Relaxed structures from a DFT study of the 180° domain wall on (21-30) in wurtzite Al0.083Ga0.917N

They can include metastable forms and reference structures, such as a clean host or a free molecule. Learned potentials proposed many of the starting structures, and made any amorphous part.

The alloy with the wall at one place (Al9Ga99N108), relaxed in r2SCAN+rVV10:
216
Lattice="10.3201 0 0.002 0 8.3878 -0.0001 0.0053 2.9934 28.1246" pbc="T T T"
N 2.771 0.239 0.39
N 7.93 0.243 0.39
Ga 4.744 0.255 0.392
Ga 9.905 0.26 0.399
N 0.196 2.03 0.744
Ga 2.169 2.011 0.749
N 5.342 2.029 0.742
Ga 7.319 2.012 0.745
N 2.764 5.636 1.443
Ga 4.743 5.646 1.447
N 7.924 5.642 1.44
Ga 9.903 5.647 1.455
Ga 7.302 7.428 1.75
N 0.206 7.436 1.76
Ga 2.143 7.428 1.754
N 5.364 7.436 1.76
N 2.764 2.614 2.492
Ga 4.709 2.639 2.451
N 7.949 2.641 2.455
Ga 9.891 2.637 2.461
N 0.202 4.434 2.807
Ga 2.142 4.43 2.8
N 5.36 4.429 2.801
Ga 7.302 4.434 2.794
Ga 4.711 8.04 3.491
N 7.943 8.036 3.487
Ga 9.89 8.044 3.498
N 2.761 8.074 3.493
N 0.252 1.443 3.843
Al 2.148 1.438 3.845
N 5.358 1.445 3.838
Ga 7.303 1.441 3.84
N 2.778 5.041 4.534
Ga 4.722 5.036 4.533
N 7.933 5.035 4.532
Ga 9.879 5.039 4.541
N 0.198 6.839 4.878
Ga 2.146 6.847 4.874
N 5.353 6.837 4.872
Ga 7.305 6.838 4.873
N 2.742 1.995 5.557
Ga 4.704 2.034 5.566
N 7.955 2.038 5.565
Ga 9.904 2.03 5.577
N 0.199 3.838 5.915
Ga 2.145 3.825 5.908
N 5.353 3.829 5.912
Ga 7.304 3.832 5.915
Ga 4.714 7.438 6.605
N 7.946 7.434 6.605
Ga 9.894 7.445 6.616
N 2.76 7.479 6.611
Al 2.139 0.846 6.942
N 5.368 0.845 6.948
Ga 7.314 0.845 6.954
N 0.237 0.855 6.994
N 2.777 4.436 7.638
Ga 4.724 4.433 7.646
N 7.936 4.434 7.65
Ga 9.883 4.428 7.65
N 0.199 6.228 7.991
Ga 2.145 6.239 7.979
N 5.354 6.235 7.985
Ga 7.303 6.235 7.988
N 2.765 1.429 8.627
Ga 4.714 1.439 8.673
N 8.001 1.438 8.674
Al 9.9 1.437 8.675
N 0.181 3.195 9.021
Ga 2.135 3.229 9.018
N 5.365 3.23 9.026
Ga 7.315 3.224 9.034
N 2.776 6.835 9.716
Ga 4.725 6.835 9.721
N 7.937 6.832 9.724
Ga 9.885 6.84 9.721
Ga 2.133 8.636 10.042
N 0.18 8.66 10.034
N 5.364 8.636 10.056
Ga 7.313 8.642 10.055
N 2.785 3.827 10.746
Ga 4.734 3.83 10.761
N 7.922 3.804 10.789
Ga 9.875 3.832 10.752
N 0.195 5.633 11.099
Ga 2.141 5.626 11.09
N 5.355 5.633 11.104
Ga 7.301 5.62 11.097
N 2.785 9.233 11.776
Ga 4.731 9.236 11.793
Ga 9.875 9.231 11.794
N 7.928 9.278 11.792
N 0.209 2.635 12.132
Ga 2.143 2.635 12.138
N 5.416 2.632 12.142
Al 7.308 2.635 12.144
N 2.78 6.234 12.827
Ga 4.719 6.242 12.843
N 7.949 6.238 12.823
Ga 9.885 6.246 12.843
Ga 2.153 8.023 13.134
N 5.342 8.027 13.149
Ga 7.323 8.027 13.126
N 0.166 8.042 13.178
N 2.79 3.245 13.84
N 7.921 3.236 13.808
Ga 9.901 3.26 13.843
Ga 4.765 3.259 13.851
N 0.194 5.029 14.192
Ga 2.17 5.012 14.185
N 5.355 5.037 14.197
Ga 7.33 5.015 14.179
Al 0.279 8.649 14.966
N 2.188 8.635 14.982
Ga 5.424 8.648 14.988
N 7.392 8.627 14.968
Ga 2.846 2.003 15.329
Ga 7.997 2.008 15.32
N 9.981 1.983 15.309
N 4.826 2.033 15.37
N 2.244 5.639 16.022
Ga 5.428 5.642 16.041
N 7.409 5.643 16.015
Ga 0.263 5.655 16.028
Ga 2.86 7.428 16.325
N 4.796 7.433 16.345
Ga 8.042 7.427 16.317
N 9.986 7.466 16.297
Ga 0.282 2.635 17.01
N 2.221 2.642 17.034
Al 5.443 2.636 17.033
N 7.335 2.642 17.021
Ga 2.877 4.431 17.37
N 4.823 4.385 17.375
Ga 8.018 4.427 17.366
N 9.96 4.428 17.372
Ga 0.287 8.045 18.055
N 2.236 8.039 18.068
Ga 5.449 8.049 18.073
N 7.395 8.03 18.054
Ga 2.885 9.833 18.414
Ga 8.007 9.835 18.41
N 9.956 9.837 18.41
N 4.845 9.877 18.424
Ga 0.288 5.028 19.103
N 2.239 5.028 19.107
Ga 5.446 5.018 19.112
N 7.39 5.032 19.101
Ga 2.864 6.832 19.448
N 4.811 6.826 19.44
Ga 8.027 6.831 19.439
N 9.977 6.833 19.437
Ga 0.285 10.429 20.134
N 2.233 10.429 20.14
Al 5.439 10.433 20.136
N 7.336 10.427 20.137
Ga 2.885 3.834 20.49
N 4.844 3.805 20.52
Ga 8.007 3.831 20.489
N 9.957 3.835 20.487
Ga 0.286 7.432 21.174
N 2.236 7.43 21.188
Ga 5.446 7.429 21.174
N 7.393 7.43 21.172
Ga 2.876 9.231 21.523
Ga 8.018 9.232 21.513
N 9.967 9.231 21.52
N 4.828 9.251 21.482
Ga 0.285 4.434 22.211
N 2.229 4.433 22.213
Al 5.441 4.43 22.205
N 7.339 4.436 22.213
N 4.828 6.188 22.542
Ga 2.875 6.226 22.57
Ga 8.017 6.225 22.557
N 9.968 6.231 22.561
Ga 5.444 9.838 23.237
Ga 0.284 9.83 23.252
N 2.236 9.83 23.258
N 7.392 9.828 23.251
Ga 2.877 3.245 23.599
Ga 8.019 3.244 23.589
N 9.968 3.242 23.6
N 4.826 3.268 23.56
Ga 0.297 6.829 24.288
N 2.251 6.798 24.324
Ga 5.437 6.823 24.28
N 7.384 6.827 24.29
Ga 2.869 8.616 24.633
N 4.814 8.63 24.619
Ga 8.03 8.622 24.627
N 9.977 8.625 24.637
Ga 0.297 3.841 25.33
Ga 5.437 3.846 25.319
N 7.379 3.846 25.323
N 2.245 3.885 25.33
Al 2.865 5.632 25.683
N 4.754 5.632 25.667
Ga 8.029 5.632 25.678
N 9.966 5.631 25.674
Ga 0.287 9.236 26.376
N 2.223 9.23 26.364
Ga 5.449 9.235 26.365
N 7.386 9.226 26.362
Ga 2.844 11.022 26.669
N 4.823 11.02 26.673
Ga 8.005 11.017 26.671
N 9.986 11.022 26.684
N 2.26 6.229 27.354
N 7.389 6.247 27.38
Ga 0.276 6.263 27.379
Ga 5.413 6.261 27.371
Ga 2.843 8.011 27.723
N 4.817 8.036 27.728
Ga 8.005 8.014 27.726
N 9.982 8.03 27.736

The alloy with the wall at one place (Al9Ga99N108), relaxed in r2SCAN+rVV10:
216
Lattice="10.3201 0 -0.0016 0 8.3878 -0.0001 -0.0044 2.9936 28.1246" pbc="T T T"
N 2.771 0.242 0.381
N 7.973 0.248 0.401
Ga 4.74 0.268 0.402
Al 9.881 0.258 0.383
N 0.172 1.98 0.726
Ga 2.155 2.006 0.744
Ga 7.325 2.008 0.737
N 5.344 2.04 0.784
N 2.757 5.648 1.434
N 7.914 5.638 1.434
Ga 9.897 5.656 1.441
Ga 4.736 5.645 1.459
Ga 2.121 7.43 1.735
Ga 7.301 7.428 1.739
N 0.177 7.465 1.713
N 5.365 7.438 1.759
N 2.827 2.643 2.44
Al 4.72 2.639 2.447
N 7.94 2.645 2.446
Ga 9.878 2.637 2.427
N 0.202 4.429 2.785
Ga 2.145 4.43 2.783
N 5.338 4.388 2.792
Ga 7.284 4.433 2.785
N 2.766 8.033 3.474
N 7.926 8.041 3.48
Ga 9.875 8.046 3.47
Ga 4.712 8.052 3.489
Ga 2.155 1.449 3.83
Ga 7.277 1.447 3.826
N 0.207 1.45 3.825
N 5.316 1.492 3.839
N 2.771 5.034 4.519
Ga 4.715 5.02 4.529
N 7.923 5.03 4.52
Ga 9.874 5.03 4.517
N 0.185 6.835 4.851
Ga 2.135 6.833 4.86
N 5.35 6.828 4.856
Ga 7.297 6.834 4.859
Ga 9.877 2.043 5.549
N 2.826 2.04 5.558
Al 4.722 2.048 5.552
N 7.929 2.044 5.551
N 0.205 3.836 5.901
Ga 2.155 3.833 5.908
N 5.319 3.807 5.936
Ga 7.277 3.836 5.903
N 2.769 7.431 6.598
Ga 4.716 7.432 6.59
N 7.926 7.433 6.594
Ga 9.876 7.434 6.588
N 0.195 0.845 6.935
Ga 2.144 0.848 6.935
Ga 7.286 0.844 6.933
N 5.334 0.866 6.897
N 2.825 4.436 7.632
Al 4.721 4.432 7.621
N 7.931 4.437 7.626
Ga 9.876 4.436 7.625
N 0.197 6.232 7.972
Ga 2.145 6.225 7.984
N 5.331 6.192 7.96
Ga 7.286 6.231 7.975
N 2.771 1.442 8.676
N 7.925 1.445 8.665
Ga 9.877 1.444 8.666
Ga 4.718 1.452 8.653
N 0.198 3.242 9.01
Ga 2.145 3.25 9.013
Ga 7.284 3.244 9.008
N 5.332 3.271 8.979
N 2.754 6.802 9.742
Ga 4.705 6.827 9.694
N 7.935 6.827 9.703
Ga 9.884 6.829 9.704
Ga 2.133 8.619 10.049
N 5.346 8.628 10.034
Ga 7.293 8.624 10.043
N 0.188 8.63 10.052
Ga 4.706 3.845 10.735
N 7.942 3.846 10.734
Ga 9.885 3.846 10.744
N 2.759 3.889 10.75
N 0.246 5.633 11.088
Al 2.137 5.635 11.1
N 5.358 5.635 11.084
Ga 7.293 5.633 11.094
N 2.779 9.234 11.78
Ga 4.715 9.238 11.781
N 7.936 9.227 11.777
Ga 9.873 9.238 11.79
N 0.177 2.634 12.101
Ga 2.157 2.637 12.087
N 5.338 2.637 12.086
Ga 7.318 2.63 12.085
N 2.741 6.233 12.77
N 7.935 6.247 12.796
Ga 4.724 6.266 12.79
Ga 9.911 6.263 12.791
Ga 2.159 8.015 13.14
N 5.341 8.033 13.143
Ga 7.317 8.014 13.141
N 0.185 8.037 13.151
N 2.221 3.235 13.933
N 7.38 3.237 13.928
Ga 0.249 3.251 13.941
Ga 5.404 3.255 13.93
Ga 2.822 5.008 14.289
N 4.796 5.025 14.278
Ga 7.992 5.004 14.286
N 9.969 5.024 14.288
Ga 0.25 8.641 14.993
N 2.229 8.633 14.984
Ga 5.408 8.642 14.988
N 7.387 8.636 14.979
Ga 2.849 2.036 15.296
N 4.786 2.043 15.295
Ga 8.008 2.034 15.289
N 9.947 2.042 15.305
Ga 0.282 5.635 15.998
N 2.227 5.61 16.033
Ga 5.421 5.632 15.992
N 7.363 5.635 15.996
Ga 2.85 7.425 16.34
N 4.79 7.428 16.343
Ga 8.009 7.429 16.335
N 9.952 7.425 16.345
Ga 0.281 2.647 17.037
N 7.368 2.642 17.027
N 2.23 2.682 17.035
Ga 5.421 2.651 17.032
Al 2.844 4.434 17.385
N 4.74 4.439 17.375
Ga 8.008 4.435 17.381
N 9.953 4.439 17.386
Ga 0.27 8.033 18.079
N 2.214 8.036 18.074
Ga 5.433 8.032 18.075
N 7.378 8.029 18.073
Ga 2.846 9.842 18.415
N 4.794 9.83 18.412
Ga 8.007 9.833 18.413
N 9.958 9.836 18.419
Ga 0.286 5.027 19.117
N 2.246 4.993 19.095
Ga 5.408 5.026 19.106
N 7.36 5.03 19.11
Ga 2.848 6.82 19.447
N 4.795 6.833 19.455
Ga 8.008 6.827 19.457
N 9.957 6.825 19.453
Ga 5.419 10.438 20.146
N 7.369 10.432 20.147
Ga 0.277 10.436 20.154
N 2.228 10.471 20.151
Al 2.832 3.842 20.484
N 4.731 3.838 20.492
Ga 8.018 3.839 20.493
N 9.969 3.852 20.53
Ga 0.267 7.422 21.189
N 2.214 7.433 21.175
Ga 5.429 7.43 21.187
N 7.378 7.427 21.194
Ga 2.849 9.234 21.518
N 4.796 9.229 21.529
Ga 8.008 9.231 21.53
N 9.955 9.224 21.527
Al 0.274 4.434 22.216
N 2.177 4.423 22.166
Ga 5.418 4.433 22.21
N 7.362 4.433 22.217
Ga 2.838 6.22 22.557
N 4.788 6.23 22.571
Ga 8.018 6.224 22.576
N 9.972 6.185 22.557
Ga 0.268 9.835 23.259
N 2.215 9.826 23.254
Ga 5.427 9.83 23.262
N 7.377 9.831 23.267
Ga 2.84 3.246 23.578
N 4.789 3.242 23.603
Ga 8.02 3.245 23.601
N 9.973 3.268 23.567
Ga 0.258 6.824 24.294
N 2.206 6.823 24.289
Ga 5.438 6.828 24.299
N 7.392 6.8 24.328
Ga 2.852 8.619 24.63
N 4.799 8.625 24.645
Ga 8.011 8.618 24.64
N 9.955 8.632 24.638
Ga 0.258 3.842 25.334
N 2.201 3.844 25.314
Ga 5.442 3.84 25.334
N 7.392 3.881 25.336
Ga 2.848 5.629 25.68
N 4.786 5.628 25.683
Al 8.005 5.631 25.684
N 9.894 5.629 25.672
Ga 0.27 9.241 26.382
N 2.208 9.226 26.361
Ga 5.431 9.238 26.384
N 7.369 9.236 26.37
Ga 2.831 11.017 26.665
N 4.812 11.026 26.688
Ga 8 11.024 26.677
N 9.986 11.034 26.72
N 7.389 6.226 27.349
N 2.206 6.245 27.381
Ga 0.231 6.251 27.38
Ga 5.408 6.259 27.394
Ga 2.824 8.013 27.724
N 4.802 8.03 27.739
Ga 7.982 8.004 27.722
N 9.955 8.026 27.73

The alloy with the wall at one place (Al9Ga99N108), relaxed in r2SCAN+rVV10:
216
Lattice="10.3201 0 0 0 8.3878 0 -0.0086 2.9934 28.1246" pbc="T T T"
N 2.771 0.24 0.38
N 7.974 0.246 0.4
Ga 4.74 0.266 0.401
Al 9.882 0.256 0.383
N 0.173 1.978 0.724
Ga 2.155 2.004 0.743
Ga 7.325 2.006 0.736
N 5.344 2.038 0.783
N 2.757 5.646 1.434
N 7.914 5.636 1.434
Ga 9.897 5.654 1.442
Ga 4.736 5.644 1.458
Ga 2.121 7.428 1.734
Ga 7.301 7.426 1.738
N 0.177 7.463 1.711
N 5.365 7.436 1.758
N 2.826 2.641 2.439
Al 4.719 2.637 2.446
N 7.939 2.643 2.445
Ga 9.878 2.635 2.427
N 0.202 4.427 2.785
Ga 2.144 4.428 2.782
N 5.337 4.386 2.793
Ga 7.284 4.431 2.784
N 2.766 8.031 3.473
N 7.925 8.04 3.479
Ga 9.874 8.044 3.469
Ga 4.712 8.05 3.488
N 0.206 1.448 3.823
Ga 2.154 1.448 3.829
Ga 7.276 1.445 3.825
N 5.316 1.49 3.838
N 2.77 5.032 4.519
Ga 4.714 5.018 4.53
N 7.922 5.028 4.52
Ga 9.874 5.027 4.518
N 0.184 6.832 4.848
Ga 2.134 6.831 4.858
N 5.348 6.826 4.854
Ga 7.296 6.832 4.857
N 7.928 2.042 5.55
Ga 9.875 2.042 5.548
N 2.825 2.039 5.556
Al 4.721 2.046 5.551
N 0.203 3.834 5.901
Ga 2.154 3.831 5.909
N 5.317 3.805 5.938
Ga 7.276 3.834 5.904
N 2.767 7.429 6.596
Ga 4.714 7.429 6.589
N 7.924 7.431 6.592
Ga 9.875 7.431 6.586
N 0.194 0.842 6.93
Ga 2.143 0.846 6.933
Ga 7.285 0.842 6.931
N 5.333 0.863 6.895
N 2.823 4.434 7.634
Al 4.72 4.431 7.625
N 7.929 4.435 7.629
Ga 9.876 4.434 7.628
N 0.195 6.232 7.966
Ga 2.142 6.224 7.98
N 5.328 6.192 7.961
Ga 7.281 6.23 7.969
Ga 4.715 1.452 8.647
N 2.769 1.438 8.672
N 7.923 1.44 8.662
Ga 9.874 1.443 8.659
N 0.196 3.236 9.01
Ga 2.143 3.243 9.014
Ga 7.281 3.236 9.008
N 5.329 3.268 8.983
N 2.754 6.806 9.741
Ga 4.7 6.824 9.701
N 7.938 6.833 9.697
Ga 9.881 6.827 9.704
N 0.192 8.625 10.042
N 5.349 8.624 10.028
Ga 7.291 8.624 10.049
Ga 2.132 8.618 10.054
N 7.944 3.836 10.737
Ga 9.882 3.847 10.748
Ga 4.701 3.853 10.743
N 2.759 3.884 10.754
N 0.227 5.623 11.047
Ga 7.315 5.621 11.05
Al 2.139 5.625 11.065
N 5.342 5.631 11.06
Ga 4.737 9.262 11.745
N 2.763 9.249 11.757
N 7.922 9.24 11.756
Ga 9.898 9.261 11.752
N 0.183 2.641 12.109
Ga 2.159 2.634 12.098
N 5.343 2.645 12.097
Ga 7.319 2.625 12.098
Ga 0.265 6.244 12.891
N 2.247 6.216 12.858
Ga 5.412 6.248 12.899
N 7.387 6.228 12.892
Ga 2.833 7.994 13.24
N 4.808 8.02 13.238
Ga 7.995 7.995 13.244
N 9.972 8.012 13.238
N 2.229 3.243 13.941
Ga 5.41 3.249 13.945
N 7.39 3.242 13.938
Ga 0.253 3.247 13.952
Ga 2.852 5.03 14.254
N 4.789 5.038 14.261
Ga 8.017 5.027 14.251
N 9.958 5.04 14.262
Ga 0.277 8.629 14.948
Ga 5.437 8.632 14.947
N 2.216 8.627 14.956
N 7.378 8.63 14.955
Ga 2.853 2.04 15.3
N 4.793 2.033 15.299
Ga 8.012 2.038 15.296
N 9.955 2.032 15.307
Ga 0.286 5.635 16.001
N 2.236 5.605 16.024
Ga 5.427 5.631 16.001
N 7.374 5.63 15.991
Ga 2.855 7.422 16.343
N 4.8 7.434 16.337
Ga 8.014 7.425 16.34
N 9.962 7.431 16.339
Ga 0.285 2.639 17.036
Ga 5.425 2.644 17.033
N 7.371 2.637 17.03
N 2.234 2.677 17.036
Al 2.846 4.433 17.379
N 4.744 4.435 17.373
Ga 8.011 4.434 17.376
N 9.957 4.434 17.382
Ga 0.272 8.031 18.072
N 2.218 8.036 18.071
Ga 5.434 8.031 18.069
N 7.382 8.029 18.072
Ga 2.851 9.841 18.417
N 4.798 9.828 18.415
Ga 8.012 9.831 18.417
N 9.962 9.833 18.422
Ga 0.29 5.025 19.113
N 2.25 4.99 19.091
Ga 5.412 5.024 19.105
N 7.364 5.027 19.108
Ga 2.851 6.817 19.445
N 4.798 6.831 19.452
Ga 8.011 6.824 19.455
N 9.961 6.823 19.451
Ga 5.422 10.436 20.148
N 7.373 10.431 20.148
Ga 0.28 10.433 20.154
N 2.232 10.469 20.151
Al 2.835 3.841 20.482
N 4.734 3.836 20.491
Ga 8.021 3.837 20.491
N 9.972 3.85 20.529
Ga 0.27 7.42 21.186
N 2.217 7.43 21.172
Ga 5.432 7.427 21.185
N 7.381 7.425 21.192
Ga 2.852 9.232 21.518
N 4.799 9.227 21.529
Ga 8.011 9.228 21.53
N 9.958 9.222 21.528
Al 0.276 4.432 22.214
N 2.179 4.422 22.164
Ga 5.421 4.431 22.209
N 7.365 4.431 22.216
Ga 2.84 6.218 22.555
N 4.79 6.229 22.57
Ga 8.02 6.222 22.575
N 9.975 6.183 22.556
Ga 0.271 9.833 23.258
N 2.217 9.824 23.254
Ga 5.429 9.828 23.262
N 7.379 9.829 23.266
Ga 2.842 3.245 23.576
N 4.791 3.24 23.602
Ga 8.023 3.244 23.6
N 9.976 3.266 23.566
Ga 0.26 6.822 24.292
N 2.208 6.821 24.288
Ga 5.439 6.826 24.297
N 7.394 6.798 24.327
Ga 2.854 8.617 24.629
N 4.801 8.623 24.645
Ga 8.013 8.615 24.64
N 9.957 8.63 24.639
Ga 0.26 3.84 25.332
N 2.202 3.842 25.312
Ga 5.443 3.838 25.333
N 7.394 3.879 25.335
Ga 2.85 5.627 25.679
N 4.787 5.626 25.682
Al 8.007 5.629 25.683
N 9.895 5.627 25.671
Ga 0.271 9.239 26.382
N 2.209 9.224 26.361
Ga 5.432 9.236 26.384
N 7.37 9.234 26.37
Ga 2.832 11.015 26.663
N 4.814 11.024 26.687
Ga 8.001 11.022 26.676
N 9.987 11.032 26.72
N 7.39 6.224 27.347
Ga 0.232 6.249 27.378
N 2.207 6.243 27.38
Ga 5.409 6.257 27.393
Ga 2.825 8.011 27.724
N 4.803 8.028 27.739
Ga 7.983 8.002 27.721
N 9.956 8.024 27.73

The alloy with the wall at one place (Al9Ga99N108), relaxed in r2SCAN+rVV10:
216
Lattice="10.3201 0 0 0 8.3878 0 -0.0086 2.9934 28.1246" pbc="T T T"
N 2.773 0.242 0.383
N 7.976 0.248 0.403
Ga 4.742 0.268 0.404
Al 9.884 0.258 0.386
N 0.175 1.98 0.726
Ga 2.157 2.006 0.745
Ga 7.328 2.009 0.738
N 5.347 2.04 0.785
N 2.759 5.649 1.436
N 7.917 5.638 1.436
Ga 9.9 5.656 1.445
Ga 4.739 5.646 1.46
Ga 2.124 7.431 1.737
Ga 7.303 7.428 1.741
N 0.18 7.465 1.714
N 5.368 7.438 1.761
N 2.829 2.643 2.441
Al 4.722 2.639 2.448
N 7.942 2.646 2.447
Ga 9.881 2.637 2.43
N 0.205 4.429 2.787
Ga 2.147 4.43 2.784
N 5.34 4.388 2.794
Ga 7.287 4.433 2.787
N 2.769 8.033 3.476
N 7.928 8.041 3.482
Ga 9.878 8.046 3.474
Ga 4.715 8.052 3.491
Ga 2.157 1.45 3.831
Ga 7.279 1.447 3.827
N 0.209 1.451 3.825
N 5.319 1.492 3.84
N 2.773 5.035 4.521
Ga 4.718 5.02 4.531
N 7.926 5.03 4.522
Ga 9.877 5.03 4.521
N 0.188 6.835 4.853
Ga 2.137 6.833 4.862
N 5.352 6.828 4.857
Ga 7.3 6.834 4.861
N 2.828 2.041 5.557
Al 4.725 2.049 5.552
N 7.932 2.045 5.552
Ga 9.879 2.044 5.551
N 0.207 3.837 5.904
Ga 2.158 3.834 5.911
N 5.321 3.807 5.939
Ga 7.28 3.836 5.906
N 2.771 7.431 6.599
Ga 4.718 7.432 6.592
N 7.928 7.433 6.596
Ga 9.879 7.433 6.592
N 0.198 0.845 6.934
Ga 2.146 0.848 6.934
Ga 7.289 0.845 6.932
N 5.337 0.866 6.896
N 2.828 4.437 7.634
Al 4.723 4.433 7.624
N 7.934 4.437 7.629
Ga 9.879 4.437 7.629
N 0.2 6.233 7.975
Ga 2.148 6.226 7.986
N 5.334 6.193 7.963
Ga 7.289 6.232 7.978
Ga 4.72 1.452 8.65
N 2.773 1.443 8.673
N 7.927 1.446 8.663
Ga 9.878 1.444 8.665
N 0.2 3.241 9.012
Ga 2.148 3.249 9.018
Ga 7.289 3.243 9.014
N 5.335 3.27 8.981
N 2.756 6.805 9.745
Ga 4.71 6.826 9.7
N 7.938 6.83 9.707
Ga 9.89 6.828 9.713
N 0.191 8.634 10.05
Ga 2.136 8.625 10.048
N 5.349 8.631 10.032
Ga 7.296 8.629 10.043
Ga 4.708 3.847 10.731
N 7.939 3.838 10.741
Ga 9.887 3.849 10.743
N 2.757 3.882 10.755
N 0.245 5.636 11.096
Al 2.14 5.633 11.093
N 5.356 5.638 11.091
Ga 7.296 5.632 11.088
N 2.778 9.243 11.776
Ga 4.718 9.23 11.775
N 7.935 9.236 11.775
Ga 9.876 9.233 11.786
N 0.195 2.639 12.128
Ga 2.135 2.648 12.129
N 5.355 2.64 12.112
Ga 7.296 2.64 12.13
N 2.762 6.219 12.786
Ga 4.706 6.241 12.826
N 7.95 6.23 12.82
Ga 9.889 6.239 12.829
N 0.181 8.028 13.141
Ga 2.16 8.019 13.125
N 5.339 8.024 13.134
Ga 7.319 8.017 13.127
N 2.763 3.253 13.839
Ga 4.737 3.269 13.829
N 7.924 3.253 13.838
Ga 9.9 3.274 13.84
N 0.191 5.042 14.2
Ga 2.165 5.026 14.19
N 5.34 5.04 14.186
Ga 7.315 5.023 14.183
Ga 0.251 8.644 14.979
N 2.226 8.624 14.973
Ga 5.41 8.643 14.975
N 7.385 8.626 14.97
Ga 2.831 2.011 15.33
N 4.806 2.025 15.318
Ga 7.989 2.008 15.326
N 9.967 2.027 15.328
Ga 0.261 5.645 16.043
Ga 5.398 5.639 16.035
N 7.379 5.638 16.025
N 2.247 5.613 16.053
Ga 2.852 7.418 16.333
N 4.789 7.434 16.34
Ga 8.012 7.421 16.329
N 9.951 7.433 16.343
Ga 0.284 2.646 17.031
Ga 5.425 2.648 17.027
N 7.366 2.644 17.035
N 2.229 2.685 17.04
Al 2.847 4.435 17.379
N 4.739 4.43 17.382
Ga 8.011 4.436 17.378
N 9.95 4.431 17.394
Ga 0.273 8.038 18.078
N 2.217 8.039 18.07
Ga 5.436 8.037 18.074
N 7.381 8.032 18.07
Ga 2.851 9.841 18.42
N 4.797 9.832 18.416
Ga 8.012 9.831 18.42
N 9.961 9.839 18.424
Ga 0.291 5.027 19.122
N 2.249 4.991 19.095
Ga 5.413 5.025 19.112
N 7.363 5.028 19.112
Ga 2.85 6.82 19.443
N 4.798 6.832 19.452
Ga 8.009 6.827 19.454
N 9.96 6.825 19.452
Ga 5.422 10.438 20.149
Ga 0.28 10.436 20.156
N 7.372 10.433 20.15
N 2.232 10.471 20.153
Al 2.835 3.843 20.485
N 4.734 3.838 20.495
Ga 8.021 3.84 20.495
N 9.972 3.852 20.535
Ga 0.27 7.422 21.188
N 2.217 7.432 21.173
Ga 5.432 7.429 21.186
N 7.382 7.427 21.193
Ga 2.852 9.233 21.52
N 4.799 9.229 21.531
Ga 8.011 9.23 21.532
N 9.958 9.224 21.53
Al 0.277 4.434 22.219
N 2.18 4.423 22.167
Ga 5.421 4.433 22.213
N 7.365 4.433 22.219
Ga 2.841 6.221 22.556
N 4.791 6.231 22.571
Ga 8.021 6.224 22.576
N 9.975 6.185 22.559
Ga 0.271 9.835 23.26
N 2.218 9.826 23.256
Ga 5.43 9.83 23.264
N 7.38 9.831 23.268
Ga 2.843 3.246 23.579
N 4.792 3.242 23.605
Ga 8.024 3.245 23.603
N 9.977 3.268 23.57
Ga 0.261 6.825 24.295
N 2.209 6.823 24.29
Ga 5.441 6.828 24.299
N 7.395 6.8 24.329
Ga 2.855 8.619 24.631
N 4.802 8.624 24.647
Ga 8.014 8.617 24.642
N 9.958 8.632 24.642
Ga 0.261 3.842 25.335
N 2.204 3.844 25.315
Ga 5.444 3.84 25.335
N 7.395 3.881 25.338
Ga 2.851 5.63 25.68
N 4.789 5.628 25.684
Al 8.008 5.631 25.685
N 9.897 5.629 25.674
Ga 0.273 9.241 26.384
N 2.211 9.226 26.363
Ga 5.434 9.238 26.386
N 7.372 9.236 26.372
Ga 2.833 11.017 26.666
N 4.815 11.026 26.69
Ga 8.003 11.024 26.679
N 9.989 11.034 26.723
N 7.392 6.226 27.35
N 2.209 6.246 27.382
Ga 0.234 6.251 27.381
Ga 5.411 6.259 27.395
Ga 2.827 8.014 27.726
N 4.805 8.03 27.741
Ga 7.985 8.004 27.723
N 9.958 8.026 27.733
